Relaxed structures: Pm-3m PrCd(110) on Fm-3m NaF(100)

3 cells of PrCd(110) on 6 of NaF(100), with [1-11] along [011]; the film is strained by +2.3% and −3.6% in the plane and +0.5% along its normal. The learned potential PET-MAD placed the film on the substrate, for up to three pairs of terminations. DFT then relaxed up to 6 Å on each side of the interface, with the rest of the substrate held and the rest of the film rigid, and the same atoms of each slab alone.

The interface (15 Cd, 48 F, 48 Na and 15 Pr atoms), relaxed in r2SCAN+rVV10:
126
Lattice="6.4288 0 0 0 9.6432 0 0 0 44.8" pbc="T T F"
Na 1.608 1.605 7.225
Na 4.822 1.605 7.225
F 0.002 3.213 7.189
F 3.216 3.213 7.189
Na 1.608 4.819 7.225
Na 4.822 4.819 7.225
F 0.002 6.427 7.189
F 3.216 6.427 7.189
Na 1.608 8.033 7.225
Na 4.822 8.033 7.225
F 0.002 9.641 7.189
F 3.216 9.641 7.189
Na 0.006 0.003 9.499
Na 3.22 0.003 9.499
F 1.615 1.611 9.505
F 4.829 1.611 9.505
Na 0.006 3.217 9.499
Na 3.22 3.217 9.499
F 1.615 4.825 9.505
F 4.829 4.825 9.505
Na 0.006 6.432 9.499
Na 3.22 6.432 9.499
F 1.615 8.04 9.505
F 4.829 8.04 9.505
F 0 0 11.793
F 3.214 0 11.793
Na 1.607 1.607 11.793
Na 4.822 1.607 11.793
F 0 3.214 11.793
F 3.214 3.214 11.793
Na 1.607 4.822 11.793
Na 4.822 4.822 11.793
F 0 6.429 11.793
F 3.214 6.429 11.793
Na 1.607 8.036 11.793
Na 4.822 8.036 11.793
Na 0 0 14.066
Na 3.214 0 14.066
F 1.607 1.607 14.066
F 4.822 1.607 14.066
Na 0 3.214 14.066
Na 3.214 3.214 14.066
F 1.607 4.822 14.066
F 4.822 4.822 14.066
Na 0 6.429 14.066
Na 3.214 6.429 14.066
F 1.607 8.036 14.066
F 4.822 8.036 14.066
F 0 0 16.339
F 3.214 0 16.339
Na 1.607 1.607 16.339
Na 4.822 1.607 16.339
F 0 3.214 16.339
F 3.214 3.214 16.339
Na 1.607 4.822 16.339
Na 4.822 4.822 16.339
F 0 6.429 16.339
F 3.214 6.429 16.339
Na 1.607 8.036 16.339
Na 4.822 8.036 16.339
F 1.609 1.606 18.643
F 4.818 1.599 18.607
Na 3.213 3.215 18.608
Na 6.427 3.215 18.636
F 1.608 4.832 18.607
F 4.816 4.824 18.642
Na 6.419 6.438 18.638
Na 0.006 9.636 18.638
Na 3.22 6.442 18.66
F 1.607 8.029 18.66
F 4.819 8.044 18.66
Na 3.206 9.632 18.66
Na 4.815 1.612 20.849
Na 1.609 4.822 20.849
F 0.025 0.018 20.928
Na 1.621 1.624 20.945
F 3.212 3.217 20.877
F 6.426 3.216 20.937
Na 4.803 4.809 20.945
F 6.398 6.416 20.927
F 3.23 6.452 21.01
Na 1.591 8.029 21.01
Na 4.832 8.047 21.01
F 3.193 9.625 21.011
F 4.809 1.673 22.989
F 1.613 4.764 22.989
Na 6.399 0.164 23.181
Na 3.212 3.219 23.179
Na 0.023 6.273 23.182
Na 3.068 6.483 23.435
F 5.001 7.999 23.377
F 1.421 8.082 23.382
Na 3.354 9.596 23.433
Na 6.426 3.218 23.462
F 1.716 1.592 23.634
F 4.707 4.846 23.635
Pr 0.004 8.042 25.955
Pr 1.949 1.637 26.184
Pr 4.48 4.805 26.185
Cd 5.198 1.494 26.423
Cd 1.232 4.948 26.423
Cd 3.218 8.045 26.574
Cd 3.214 3.223 28.798
Cd 5.452 6.587 28.772
Cd 0.979 9.502 28.772
Pr 4.224 0.051 29.116
Pr 0 3.224 29.082
Pr 2.207 6.396 29.115
Pr 2.142 1.617 31.733
Cd 5.357 1.617 31.733
Cd 1.071 4.831 31.733
Pr 4.285 4.831 31.733
Pr 0 8.046 31.733
Cd 3.214 8.046 31.733
Pr 0.003 3.208 34.423
Pr 2.146 6.422 34.423
Pr 4.288 9.637 34.423
Cd 1.075 0.007 34.761
Cd 3.218 3.222 34.761
Cd 5.361 6.436 34.761
Cd 5.375 1.602 37.102
Cd 1.089 4.816 37.102
Cd 3.232 8.031 37.102
Pr 2.162 1.601 37.433
Pr 4.304 4.816 37.433
Pr 0.019 8.03 37.433

The strained slab of Pm-3m PrCd(110) alone (15 Cd and 15 Pr atoms), relaxed in r2SCAN+rVV10:
30
Lattice="6.4288 0 0 0 9.6432 0 0 0 25.6" pbc="T T F"
Pr 2.15 1.622 7.309
Pr 4.293 4.837 7.309
Pr 0.007 8.051 7.309
Cd 5.365 1.622 7.485
Cd 1.079 4.837 7.485
Cd 3.222 8.051 7.485
Cd 1.074 0.019 9.945
Cd 3.217 3.233 9.945
Cd 5.36 6.448 9.945
Pr 4.288 0.019 10.125
Pr 0.002 3.234 10.125
Pr 2.145 6.448 10.125
Pr 2.141 1.631 12.796
Cd 5.356 1.631 12.796
Cd 1.07 4.845 12.796
Pr 4.284 4.845 12.796
Cd 3.213 8.06 12.796
Pr 6.427 8.06 12.796
Pr 4.287 0.007 15.485
Pr 0.002 3.222 15.485
Pr 2.145 6.436 15.485
Cd 1.074 0.021 15.823
Cd 3.217 3.236 15.823
Cd 5.36 6.45 15.823
Cd 5.374 1.616 18.165
Cd 1.088 4.83 18.165
Cd 3.231 8.045 18.165
Pr 2.16 1.615 18.495
Pr 4.303 4.83 18.495
Pr 0.018 8.044 18.495
